Relaxed structures: amorphous Hf40Si34Al26 oxynitride with 50% N

A learned potential made each cell by melting and quenching, and DFT then relaxed it at 0 K.

A cell of the glass, with its volume free (Al10Hf16N30O30Si14), relaxed in r2SCAN+rVV10:
100
Lattice="10.6205 0 0 0 10.6205 0 0 0 10.6205" pbc="T T T"
O 0.269 2.507 0.122
O 0.038 5.685 0.051
N 5.189 0.812 0.333
O 7.514 9.292 0.361
N 9.238 0.612 0.545
N 7.934 6.605 0.529
O 8.899 3.957 0.583
N 6.03 4.41 0.932
Hf 4.689 9.489 1.123
Al 9.237 5.578 1.231
O 3.644 6.363 1.248
Si 2.373 7.428 1.167
Hf 6.075 6.723 1.414
Si 1.384 10.065 1.507
O 2.642 3.14 1.569
N 2.761 9.034 1.612
O 7.239 1.138 1.76
Hf 4.017 4.502 1.93
Hf 9.186 2.242 1.969
Al 5.516 1.367 2.1
N 0.009 9.38 2.236
Hf 8.536 9.862 2.225
O 1.371 6.912 2.36
O 1.638 0.777 2.539
N 5.817 8.406 2.474
Si 6.543 4.085 2.629
Si 1.769 2.479 2.773
O 5.301 2.94 2.879
O 9.743 5.94 2.859
N 4.686 0.093 3.106
N 0.186 2.952 3.079
N 8.059 3.64 3.132
Al 10.37 7.695 3.101
N 5.755 5.515 3.185
N 9.04 0.653 3.65
N 8.646 8.275 3.56
O 3.231 5.008 3.769
Al 5.18 9.09 4.135
N 2.707 2.658 4.247
Hf 9.709 4.37 4.198
Hf 0.255 10.359 4.211
Hf 2.16 6.73 4.41
N 0.772 8.343 4.638
N 4.191 7.444 4.725
Hf 3.815 0.868 4.781
O 0.915 5.134 4.788
Si 5.359 6.142 4.753
Si 7.815 8.05 5
Si 3.443 4.004 5.151
Al 8.235 0.263 5.32
O 6.833 6.719 5.325
O 1.687 0.64 5.382
N 6.885 9.474 5.361
Al 1.416 2.37 5.622
N 4.803 4.862 5.788
N 4.212 9.847 5.835
O 5.011 1.949 5.935
O 9.288 5.206 6.006
O 9.819 10.173 5.98
O 10.449 2.942 6.08
O 8.91 7.741 6.205
N 7.709 1.63 6.434
N 1.88 6.798 6.485
N 2.44 3.625 6.568
Hf 0.171 8.39 6.647
Hf 3.41 8.228 6.729
Hf 0.681 5.14 6.86
Al 5.773 9.641 6.934
Si 6.16 1.815 7.113
Hf 9.135 2.451 7.609
Al 5.171 4.726 7.595
Hf 8.407 6.194 7.565
N 5.101 8.045 7.672
O 1.683 9.201 7.911
O 6.06 3.232 7.981
N 10.418 6.765 8.119
N 5.832 0.467 8.174
Si 2.72 3.484 8.293
N 6.434 5.713 8.515
O 10.247 1.123 8.571
N 9.069 4.361 8.558
O 1.197 4.038 8.717
O 3.794 4.619 8.672
N 7.653 7.991 8.677
O 3.164 2.008 8.778
Si 6.052 7.378 8.857
Al 4.319 0.779 9.287
O 7.827 2.229 9.383
Si 2.053 9.321 9.52
O 3.616 9.774 9.593
Si 0.269 7.048 9.718
Hf 7.223 4.148 9.774
Al 10.411 4.021 9.919
Si 10.558 0.991 10.17
N 1.805 7.676 10.151
Si 8.252 8.014 10.23
Hf 7.224 0.607 10.294
O 9.871 8.21 10.287
O 5.384 7.733 10.361
N 1.213 10.495 10.466

A cell of the glass, with its volume free (Al11Hf16N31O30Si14), relaxed in r2SCAN+rVV10:
102
Lattice="10.576 0 0 0 10.576 0 0 0 10.576" pbc="T T T"
O 10.15 9.995 0.034
Si 5.524 5.057 0.121
N 7.536 1.372 0.438
Hf 9.489 6.193 0.559
N 2.251 7.241 0.612
N 6.571 3.865 0.708
Si 2.97 8.78 0.658
O 2.068 2.787 0.843
N 4.534 0.873 1.011
O 4.654 8.485 1.103
N 2.161 10.209 1.277
O 4.806 5.709 1.401
N 7.576 6.212 1.634
N 0.234 4.981 1.72
O 8.402 9.985 1.733
Hf 6.202 10.244 1.771
Al 5.659 7.154 1.937
N 10.082 7.638 1.917
Si 1.56 3.967 1.962
Hf 0.156 9.649 2.003
Si 7.274 4.556 2.111
Hf 2.909 1.382 2.36
Hf 8.496 1.506 2.378
O 8.616 3.609 2.499
O 2.674 5.027 2.523
Hf 1.431 6.769 2.488
N 6.473 8.476 2.978
O 1.38 2.81 3.068
O 4.093 2.946 3.053
N 6.719 1.123 3.201
Al 4.383 4.979 3.185
Hf 8.407 7.563 3.216
O 1.598 8.622 3.25
N 10.193 0.589 3.394
N 6.228 4.448 3.446
O 4.47 6.942 3.366
Al 9.829 4.634 3.605
O 2.508 0.688 4.179
Hf 5.697 2.528 4.218
O 0.603 5.775 4.173
N 8.586 5.824 4.245
Si 5.404 8.018 4.245
O 9.078 8.92 4.466
O 9.882 3.259 4.833
Si 9.82 10.306 4.865
Hf 1.092 2.255 5.025
Hf 2.45 9.287 4.994
N 4.648 9.318 4.972
O 4.452 4.899 5.103
Hf 7.103 5.178 5.334
N 6.106 7.013 5.413
N 1.978 4.129 5.636
Si 1.398 5.78 5.611
N 2.572 7.085 5.608
O 0.629 9.81 5.603
N 7.002 3.095 5.823
N 8.917 0.724 5.917
Al 8.761 2.565 6.049
N 4.308 2.271 6.063
Si 3.6 3.858 6.074
Si 4.996 9.743 6.617
O 0.301 6.279 6.733
Hf 4.161 6.553 6.724
O 1.525 1.684 6.785
Al 7.023 7.737 6.802
N 6.326 0.26 7.038
N 3.298 10.03 7.001
Al 5.946 2.13 7.06
O 8.336 8.883 7.127
Al 3.119 1.272 7.249
Si 8.087 10.545 7.207
N 7.89 6.22 7.352
N 5.4 8.305 7.542
O 9.24 3.058 7.637
N 4.018 4.613 7.565
Hf 9.833 7.399 7.904
Al 2.45 8.9 8.229
O 2.852 7.117 8.384
O 0.633 9.176 8.355
O 6.569 2.607 8.636
N 8.933 0.383 8.703
N 3.805 1.952 8.894
Si 3.437 3.676 8.866
Si 7.556 6.103 9
Si 0.047 0.015 9.12
N 1.861 4.199 9.31
N 1.305 1.126 9.43
Hf 8.504 2.826 9.374
O 0.189 6.543 9.485
Al 1.902 6.154 9.625
N 5.948 6.286 9.606
O 8.458 7.394 9.585
Hf 5.311 8.343 9.58
O 8.411 4.886 9.696
N 3.446 9.403 9.678
Si 1.111 2.762 9.958
Al 3.053 0.61 10.139
O 4.398 4.021 10.157
O 6.73 9.46 10.33
Hf 5.651 2.209 10.441
Al 8.323 10.336 10.441
O 10.166 2.846 10.496

A cell of the glass, with its volume free (Al11Hf17N31O32Si14), relaxed in r2SCAN+rVV10:
105
Lattice="10.7084 0 0 0 10.7084 0 0 0 10.7084" pbc="T T T"
N 9.507 9.549 0.007
O 1.864 8.821 0.108
O 9.679 1.721 0.176
O 0.791 6.537 0.16
Al 2.538 3.858 0.255
Al 10.013 5.511 0.309
N 6.554 3.44 0.397
Si 5.644 4.906 0.52
N 8.784 7.009 0.504
N 2.928 2.007 0.604
O 0.73 3.955 0.668
O 4.223 4.144 0.991
N 6.774 9.111 1.096
Si 1.631 7.559 1.154
Hf 5.132 7.654 1.241
O 7.186 1.207 1.511
Hf 5.013 2.117 1.487
N 8.918 4.603 1.612
Si 8.052 6.113 1.822
N 3.116 6.996 1.786
Al 7.77 2.941 1.905
N 6.285 5.854 1.893
Hf 9.079 8.76 2.035
Si 2.265 1.409 2.085
Si 6.734 10.454 2.116
N 2.35 10.408 2.331
O 5.166 0.185 2.364
N 0.564 8.044 2.39
N 0.806 1.942 2.656
Hf 10.597 3.728 2.693
N 6.258 3.146 3.054
N 8.59 7.085 3.102
Si 1.14 9.479 3.107
O 8.979 2.44 3.184
O 10.288 10.121 3.17
O 0.868 5.454 3.304
Al 2.63 6.06 3.322
N 3.492 1.896 3.36
Al 5.652 4.861 3.37
O 4.91 8.477 3.424
O 3.829 4.66 3.479
O 7.641 10.092 3.458
Hf 3.805 10.353 3.785
Al 10.105 6.459 3.953
Hf 10.281 1.162 4.13
Si 3.664 3.233 4.414
O 9.081 4.948 4.578
Al 6.342 2.451 4.735
N 1.866 9.468 4.667
O 0.064 3.116 4.829
N 6.176 5.859 4.834
N 2.983 6.777 5.036
O 5.686 0.756 5.084
Hf 5.103 7.617 5.165
O 2.481 3.842 5.404
Si 7.689 5.358 5.376
N 4.918 3.27 5.533
N 10.436 7.295 5.493
Al 1.458 7.805 5.53
Al 9.162 3.216 5.6
N 8.653 1.378 5.702
O 7.397 3.654 5.678
Hf 7.409 10.222 5.696
O 4.205 9.581 5.85
O 6.884 8.298 5.898
N 0.532 0.882 6.238
Al 2.88 5.413 6.237
Si 4.832 0.333 6.537
Hf 1.174 2.927 6.7
Hf 2.057 10.236 6.676
N 9.044 9.779 6.775
Si 9.688 0.599 6.925
N 3.392 1.138 6.857
Hf 9.049 7.751 6.888
N 8.072 5.781 6.986
Hf 5.74 4.198 7.116
O 1.449 5.256 7.207
O 1.574 8.347 7.211
N 9.93 3.402 7.305
O 4.307 5.655 7.348
N 6.067 10.642 7.581
Si 8.901 4.614 7.994
O 7.537 3.695 8.362
N 4.907 3.02 8.524
O 9.93 0.896 8.584
N 1.682 2.588 8.709
Hf 1.025 6.52 8.718
N 10.015 7.588 8.664
O 2.809 10.223 8.796
Hf 3.444 1.594 9.021
O 2.979 7.449 8.973
Al 3.966 5.978 9.127
O 7.557 8.404 9.052
N 9.932 4.924 9.309
Hf 6.575 2.297 9.459
Hf 10.611 2.918 9.519
Hf 6.271 9.81 9.552
O 7.7 0.545 9.657
O 2.611 5.035 9.666
Si 3.005 8.909 9.711
Si 8.965 8.115 9.893
Si 9.277 0.362 10.076
N 5.341 6.223 10.242
O 5.176 0.954 10.27
O 4.515 8.931 10.345

A cell of the glass, with its volume free (Al10Hf16N30O30Si14), relaxed in r2SCAN+rVV10:
100
Lattice="10.6423 0 0 0 10.6423 0 0 0 10.6423" pbc="T T T"
Si 2.56 7.252 0.192
O 5.087 4.411 0.46
Si 7.113 7.687 0.567
N 2.235 0.298 0.659
Hf 8.801 2.649 0.755
O 7.415 0.613 0.91
N 10.203 1.058 0.89
Si 3.935 0.459 1.028
O 5.71 7.396 1.356
N 2.045 3.556 1.465
Hf 0.694 4.936 1.469
N 8.323 8.421 1.512
N 4.189 2.084 1.587
O 2.521 7.746 1.732
Al 0.867 8.319 1.675
Si 0.968 0.504 1.792
Al 5.491 3.522 1.92
Hf 8.968 10.342 1.94
N 7.278 3.101 2.226
O 10.522 6.88 2.204
O 4.348 10.154 2.32
Si 2.773 2.499 2.504
N 9.748 3.785 2.498
N 0.3 9.744 2.548
Si 8.921 7.329 2.63
N 7.881 6.06 2.926
Si 8.17 4.388 2.999
N 1.466 1.495 3.142
Hf 5.433 6.937 3.233
N 5.176 4.75 3.339
O 1.562 5.374 3.434
N 9.118 0.842 3.723
Al 10.456 2.404 3.658
Si 4.845 10.168 3.914
O 5.836 0.846 4.045
O 3.271 2.879 4.023
N 9.3 8.175 4.055
N 5.717 8.728 4.292
Hf 7.445 1.835 4.354
O 3.786 6.783 4.518
Hf 0.604 6.796 4.631
N 7.623 3.992 4.698
Si 6.069 4.731 4.763
Hf 3.002 4.862 4.769
Hf 10.079 9.89 4.869
Al 2.642 1.315 4.995
N 3.582 10.304 5.117
O 6.366 6.312 5.19
N 10.369 2.995 5.353
O 0.949 8.652 5.411
Hf 8.109 7.33 5.539
N 9.644 5.976 5.669
O 0.983 0.477 5.878
Al 9.093 4.122 5.909
O 4.893 4.321 5.875
Hf 4.495 8.272 6.005
N 1.735 5.83 6.104
O 7.702 1.928 6.328
O 8.643 9.335 6.271
N 2.507 2.586 6.417
Al 0.693 2.151 6.62
Al 1.956 9.702 6.67
O 2.787 8.2 7.049
Al 0.17 5.608 7.156
O 4.639 6.563 7.266
Si 5.062 5.012 7.408
O 7.737 7.151 7.595
N 5.429 9.302 7.657
O 4.93 2.011 7.789
Si 3.401 2.824 7.794
N 9.412 4.425 7.791
N 6.535 4.487 7.838
O 2.902 0.152 7.938
Hf 7.016 2.417 8.084
Hf 2.631 6.363 8.135
Hf 7.632 9.281 8.077
Al 4.66 0.28 8.188
O 0.455 7.052 8.236
N 3.754 4.441 8.296
O 1.167 4.599 8.337
O 0.814 9.675 8.281
N 0.189 2.035 8.432
Si 10.571 3.651 8.848
Hf 7.919 5.473 8.799
N 7.166 0.534 8.854
Si 0.122 8.415 9.051
O 9.241 8.796 9.244
Hf 1.499 0.726 9.347
O 2.841 2.318 9.301
Al 4.928 8.732 9.409
N 3.547 7.666 9.606
O 7.87 3.256 9.751
N 6.672 8.847 10.052
N 4.816 0.02 10.209
Si 6.568 10.584 10.32
Hf 3.324 3.994 10.515
O 10.255 3.98 10.46
N 2.05 5.692 10.548
O 7.695 6.324 10.547
O 0.901 8.204 10.522

A cell of the glass, with its volume free (Al10Hf16N30O30Si14), relaxed in r2SCAN+rVV10:
100
Lattice="10.7676 0 0 0 10.7676 0 0 0 10.7676" pbc="T T T"
O 1.297 7.066 0.023
O 10.486 0.614 0.144
N 7.232 4.647 0.207
O 2.798 5.02 0.21
O 4.043 9.77 0.353
O 4.445 2.973 0.6
Si 2.739 6.536 0.628
N 8.042 1.703 0.679
Hf 2.297 3.003 0.87
O 6.721 7.263 0.927
Si 9.729 1.478 1.27
O 10.598 2.888 1.438
Hf 8.506 6.108 1.356
N 9.478 8.196 1.482
Hf 5.979 3.802 1.824
N 1.503 9.587 1.898
O 10.395 5.671 2.139
Hf 3.652 8.94 2.092
N 2.642 7.046 2.232
Si 7.552 1.008 2.307
N 5.21 5.659 2.304
Hf 0.516 7.589 2.276
N 2.261 1.592 2.386
Si 6.118 7.092 2.484
N 9.197 0.483 2.58
Al 0.247 4.071 2.742
N 2.115 4.22 2.727
O 7.828 4.645 2.833
N 6.474 2.118 2.913
O 6.86 10.296 2.887
Si 1.969 0.089 2.957
N 5.175 8.254 3.199
Hf 8.641 9.223 3.234
N 7.676 7.087 3.326
Hf 3.556 5.563 3.5
Al 2.829 2.767 3.698
O 4.476 3.623 3.715
N 3.506 10.323 3.739
N 10.591 8.154 4.07
O 10.534 3.269 4.183
Si 7.841 5.601 4.231
O 1.111 0.052 4.417
Hf 5.453 9.889 4.447
Hf 6.22 2.843 4.819
Al 10.666 9.736 5.016
O 6.524 5.12 5.108
O 1.527 5.864 5.053
N 9.265 5.371 5.175
N 8.801 9.882 5.222
Al 2.688 0.41 5.321
O 8.11 2.856 5.307
N 2.731 2.17 5.394
Si 9.529 3.624 5.369
O 5.765 0.901 5.516
O 3.982 6.259 5.514
Hf 10.663 6.861 5.712
O 5.776 8.836 6.116
Si 2.543 6.07 6.355
N 5.283 3.3 6.643
O 3.013 10.11 6.603
Al 3.396 3.092 6.737
O 10.166 2.998 6.776
N 0.043 9.166 6.787
Hf 5.371 5.254 6.945
Si 9.134 9.66 6.878
N 2.946 4.77 7.302
N 1.721 7.226 7.275
Al 1.861 9.095 7.351
Hf 5.421 1.327 7.517
O 9.835 6.489 7.62
Si 6.351 8.946 7.63
O 9.114 0.43 7.725
N 8.058 8.521 7.653
Si 10.055 1.876 7.921
N 6.992 5.981 8.098
O 0.791 1.25 8.174
N 3.623 2.025 8.328
Si 8.366 6.911 8.282
N 6.295 10.47 8.316
O 5.361 8.081 8.688
Si 2.048 1.942 9.014
Hf 0.355 7.354 9.023
Al 2.889 4.667 9.148
O 2.384 9.15 9.089
N 6.477 2.199 9.174
O 9.167 2.435 9.163
N 4.762 4.791 9.157
Hf 7.801 0.5 9.475
Al 4.907 3.009 9.647
N 1.642 3.431 9.616
Al 4.057 8.778 9.701
N 10.503 9.094 9.704
Hf 6.035 6.133 9.948
N 8.928 6.978 9.951
Al 7.805 3.118 10.149
O 2.284 1.094 10.4
O 3.995 7.216 10.596
Si 9.143 8.593 10.622
O 7.912 9.635 10.554
Hf 1.255 10.168 10.674

A cell of the glass, with its volume free (Al11Hf16N29O29Si12), relaxed in r2SCAN+rVV10:
97
Lattice="10.418 0 0 0 10.418 0 0 0 10.418" pbc="T T T"
N 1.079 5.276 0.315
Hf 6.05 6.734 0.345
N 4.397 2.53 0.41
Al 6.24 2.141 0.465
O 2.643 10.365 0.503
Al 8.007 9.583 0.743
Hf 10.298 1.696 0.864
N 9.253 6.235 1.309
Hf 2.765 5.739 1.434
Si 0.011 5.067 1.713
O 2.439 7.609 1.736
O 8.967 0.256 1.811
O 4.802 9.138 1.78
N 10.005 3.453 2.017
N 7.364 8.337 2.03
Al 3.395 10.183 2.038
Si 4.435 2.685 2.083
O 5.916 5.798 2.148
N 6.177 2.632 2.322
Si 8.759 7.292 2.554
O 3.716 4.124 2.707
O 0.566 1.088 2.806
O 1.075 5.636 2.899
Si 5.963 8.862 2.885
N 3.741 1.374 2.956
N 10.035 8.27 3.085
O 2.409 9.564 3.302
Al 9.764 10.061 3.374
Al -0.001 2.661 3.578
Si 6.428 6.212 3.613
Hf 1.495 7.758 3.745
N 8.134 6.177 3.828
O 5.874 10.263 3.893
Hf 6.9 3.099 4.067
N 5.76 7.717 4.127
Al 1.913 0.728 4.162
O 3.392 6.294 4.175
Si 3.91 4.746 4.29
Si 4.669 0.958 4.357
O 8.855 2.476 4.545
N 5.703 4.882 4.571
O 1.245 2.398 4.776
O 0.63 10.095 4.855
O 8.583 10.12 4.88
N 5.54 2.137 5.226
O 3.366 0.556 5.285
Al 4.281 7.666 5.322
N 3.343 3.782 5.518
O 0.517 6.913 5.473
Hf 9.167 6.108 5.653
O 2.604 8.268 5.675
Hf 6.954 9.324 5.81
Al 1.588 3.63 6.103
N 10.139 4.183 6.142
O 5.01 9.15 6.149
Si 9.252 2.742 6.176
Al 9.921 10.083 6.151
Si 5.914 5.182 6.311
O 7.861 7.639 6.337
Si 4.519 2.909 6.509
O 7.522 5.122 6.468
O 5.092 6.574 6.524
O 9.914 1.347 6.84
O 7.842 2.695 7
Hf 3.442 9.929 7.156
N 5.235 4.155 7.423
Hf 1.369 7.444 7.358
O 4.086 1.728 7.533
N 10.064 8.883 7.476
O 1.625 2.914 7.73
N 2.11 5.52 7.686
N 7.139 10.094 7.728
O 1.853 0.346 8.12
N 3.288 7.945 8.074
Hf 3.981 5.986 8.258
Al 0.59 1.639 8.447
Hf 7.986 4.388 8.456
N 9.589 6.013 8.504
Hf 7.906 7.669 8.455
Hf 8.142 1.37 8.703
Hf 0.669 4.512 8.825
N 9.606 3.023 9.071
Si 10.257 9.26 9.139
Si 6.039 9.914 9.135
N 4.368 10.136 9.064
N 6.891 5.899 9.197
N 9.916 0.49 9.51
Hf 3.263 1.467 9.498
O 7.081 2.955 9.602
N 1.096 8.137 9.586
N 6.278 8.345 9.621
N 8.997 8.472 10.032
Hf 3.092 8.465 10.078
O 1.475 2.203 10.187
Al 10.16 6.922 10.233
N 6.913 0.485 10.311
N 4.01 6.389 10.317
